Relaxed surfaces of Co9Ga8Sb2 (I4/mmm)

Miller indices refer to the conventional cell with roughly a = 2.9 Å, c = 58.4 Å. A slab's termination, or an adsorbate's site, needn't be the most stable one. Unless it was free, the lattice is the bulk crystal's, which may come from another functional.

A (001) slab (Co9Ga8Sb2, net moment 1 μB), relaxed in r2SCAN:
19
Lattice="2.9228 0 0 0 2.9228 0 0 0 39.8929" pbc="T T F"
Sb 0 0 7.145
Co 1.461 1.461 8.837
Ga 0 0 10.253
Co 1.461 1.461 11.646
Ga 0 0 13.024
Co 1.461 1.461 14.409
Ga 0 0 15.793
Co 1.461 1.461 17.18
Ga 0 0 18.563
Co 1.461 1.461 19.946
Ga 0 0 21.33
Co 1.461 1.461 22.713
Ga 0 0 24.1
Co 1.461 1.461 25.483
Ga 0 0 26.869
Co 1.461 1.461 28.247
Ga 0 0 29.64
Co 1.461 1.461 31.056
Sb 0 0 32.748

A (001) slab (Co9Ga8Sb2, net moment 1 μB), relaxed in RPBE:
19
Lattice="2.9228 0 0 0 2.9228 0 0 0 40.4781" pbc="T T F"
Sb 0 0 6.927
Co 1.461 1.461 8.675
Ga 0 0 10.144
Co 1.461 1.461 11.597
Ga 0 0 13.033
Co 1.461 1.461 14.477
Ga 0 0 15.917
Co 1.461 1.461 17.36
Ga 0 0 18.799
Co 1.461 1.461 20.239
Ga 0 0 21.679
Co 1.461 1.461 23.119
Ga 0 0 24.561
Co 1.461 1.461 26.001
Ga 0 0 27.445
Co 1.461 1.461 28.881
Ga 0 0 30.334
Co 1.461 1.461 31.803
Sb 0 0 33.551

A (001) slab with Cl added as an adsorbate (ClCo45Ga40Sb10, net moment 5 μB), relaxed in RPBE with the first 50 atoms held:
96
Lattice="2.9228 5.8456 0 -5.8456 2.9228 0 0 0 40.4781" pbc="T T F"
Sb 0 0 5.677
Sb -2.923 2.923 5.677
Sb 0 2.923 5.677
Sb -2.923 5.846 5.677
Sb 0 5.846 5.677
Co -1.461 1.461 7.425
Co -4.384 4.384 7.425
Co -1.461 4.384 7.425
Co 1.461 4.384 7.425
Co -1.461 7.307 7.425
Ga 0 0 8.894
Ga -2.923 2.923 8.894
Ga 0 2.923 8.894
Ga -2.923 5.846 8.894
Ga 0 5.846 8.894
Co -1.461 1.461 10.347
Co -4.384 4.384 10.347
Co -1.461 4.384 10.347
Co 1.461 4.384 10.347
Co -1.461 7.307 10.347
Ga 0 0 11.783
Ga -2.923 2.923 11.783
Ga 0 2.923 11.783
Ga -2.923 5.846 11.783
Ga 0 5.846 11.783
Co -1.461 1.461 13.227
Co -4.384 4.384 13.227
Co -1.461 4.384 13.227
Co 1.461 4.384 13.227
Co -1.461 7.307 13.227
Ga 0 0 14.667
Ga -2.923 2.923 14.667
Ga 0 2.923 14.667
Ga -2.923 5.846 14.667
Ga 0 5.846 14.667
Co -1.461 1.461 16.11
Co -4.384 4.384 16.11
Co -1.461 4.384 16.11
Co 1.461 4.384 16.11
Co -1.461 7.307 16.11
Ga 0 0 17.549
Ga -2.923 2.923 17.549
Ga 0 2.923 17.549
Ga -2.923 5.846 17.549
Ga 0 5.846 17.549
Co -1.461 1.461 18.989
Co -4.384 4.384 18.989
Co -1.461 4.384 18.989
Co 1.461 4.384 18.989
Co -1.461 7.307 18.989
Ga 0 0 20.434
Ga -2.923 2.923 20.434
Ga 0 2.923 20.434
Ga -2.923 5.846 20.434
Ga 0 5.846 20.434
Co -1.461 1.461 21.875
Co -4.384 4.384 21.875
Co -1.461 4.384 21.875
Co 1.461 4.384 21.875
Co -1.462 7.307 21.875
Ga 0 0 23.321
Ga -2.923 2.923 23.321
Ga 0 2.923 23.321
Ga -2.923 5.846 23.321
Ga 0 5.846 23.321
Co -1.461 1.461 24.764
Co -4.385 4.385 24.763
Co -1.462 4.383 24.763
Co 1.462 4.385 24.763
Co -1.46 7.307 24.763
Ga 0 0 26.211
Ga -2.923 2.923 26.211
Ga 0 2.923 26.211
Ga -2.923 5.846 26.211
Ga 0 5.845 26.211
Co -4.39 4.384 27.643
Co -1.462 4.379 27.643
Co 1.462 4.39 27.643
Co -1.456 7.307 27.643
Co -1.461 1.461 27.651
Ga -0.002 0.002 29.119
Ga -2.921 2.921 29.119
Ga -0.002 2.921 29.119
Ga -2.923 5.846 29.105
Ga 0.002 5.848 29.119
Co -4.394 4.381 30.55
Co -1.459 4.374 30.55
Co 1.459 4.394 30.55
Co -1.452 7.31 30.55
Co -1.461 1.461 30.617
Sb -2.923 5.846 32.278
Sb -5.841 2.921 32.372
Sb -2.928 2.924 32.372
Sb 0.002 2.928 32.372
Sb -0.002 5.841 32.372
Cl -1.461 1.461 34.825
